Relaxed point defects in Ti5Al2C3 (R-3m)

Each is one defect in a periodic cell, named by the atoms that it adds and removes. Nearby atoms may have rearranged, and its site needn't be the most stable one. Unless it was free, the lattice is the bulk crystal's, which may come from another functional.

Si in place of one C atom (Al18C26SiTi45), relaxed in PBEsol:
90
Lattice="-3.0453 3.5164 16.0715 -7.6133 -4.3955 16.0715 -1.5227 -0.8791 32.143" pbc="T T T"
Ti -3.04 -1.755 6.895
Ti -1.522 0.872 6.895
C -1.523 -0.879 8.024
Al -3.004 -1.734 11.484
Al -1.522 0.832 11.483
Ti -4.566 -2.636 13.717
Ti -3.044 0.001 13.734
C -6.091 -3.516 14.785
C -4.569 -0.88 14.792
C -1.522 -0.879 14.801
C -3.044 1.76 14.794
Ti -7.612 -4.395 16.068
Ti -3.045 -1.758 16.071
Ti -4.568 0.879 16.071
C -4.568 -2.638 17.342
C -3.044 0.001 17.351
Ti -6.092 -3.517 18.409
Ti -4.57 -0.88 18.409
Ti -1.525 -0.88 18.426
Ti -3.047 1.759 18.415
Al -7.606 -4.391 20.702
Al -6.05 -1.783 20.66
Al -3.087 -1.782 20.659
Al -4.568 0.873 20.702
Ti -7.454 -0.971 22.872
Ti -1.682 -0.971 22.872
Ti -6.086 -3.514 22.97
Ti -4.568 -0.885 22.97
Ti -3.051 1.762 22.966
C -7.604 -2.654 24.107
C -4.568 -2.637 24.119
C -6.072 0 24.108
C -3.064 0 24.107
Ti -7.618 -4.398 25.244
Ti -6.085 -1.762 25.248
Ti -3.051 -1.761 25.248
Ti -4.568 0.885 25.244
Al -6.098 -3.521 27.513
Al -7.602 -0.887 27.523
Al -4.568 -0.873 27.512
Al -1.535 -0.887 27.523
Al -3.086 1.783 27.555
Ti -7.612 -4.395 29.806
Ti -9.135 -1.759 29.788
Ti -6.089 -1.759 29.8
Ti -3.045 -1.758 29.8
Ti -4.566 0.88 29.806
C -7.614 -2.636 30.865
C -4.568 -2.637 30.866
C -6.092 -0.001 30.864
C -3.043 0 30.865
Ti -9.135 -3.515 32.146
Ti -6.092 -3.517 32.146
Ti -7.615 -0.88 32.14
Ti -4.568 -0.879 32.143
C -7.613 -4.396 33.429
C -9.135 -1.76 33.421
C -6.092 -1.76 33.421
C -3.045 -1.758 33.42
C -4.567 0.88 33.422
Ti -7.615 -2.637 34.498
Ti -4.568 -2.638 34.486
Ti -6.092 -0.001 34.48
Ti -3.046 -0.002 34.486
Al -7.614 -0.832 36.731
Al -9.148 -3.508 36.763
Al -6.078 -3.509 36.763
Al -4.573 -0.876 36.774
Ti -7.613 -2.453 38.944
Ti -6.096 0.003 39.042
Si -7.613 -4.396 40.179
C -9.146 -1.742 40.179
C -6.081 -1.742 40.179
C -4.577 0.862 40.178
Ti -7.614 -0.872 41.319
Ti -4.563 -0.882 41.316
Ti -9.295 -3.424 41.414
Ti -5.931 -3.425 41.414
Al -7.615 -2.623 43.595
Al -6.085 -0.003 43.584
Ti -9.136 -3.515 45.86
Ti -7.613 -0.877 45.871
C -9.135 -1.76 46.936
Ti -10.657 -2.637 48.217
Ti -7.615 -2.638 48.212
C -9.137 -3.515 49.492
C -7.616 -0.879 49.492
Ti -9.136 -1.76 50.569
Al -10.657 -2.652 52.834
Ti -10.659 -2.821 57.485
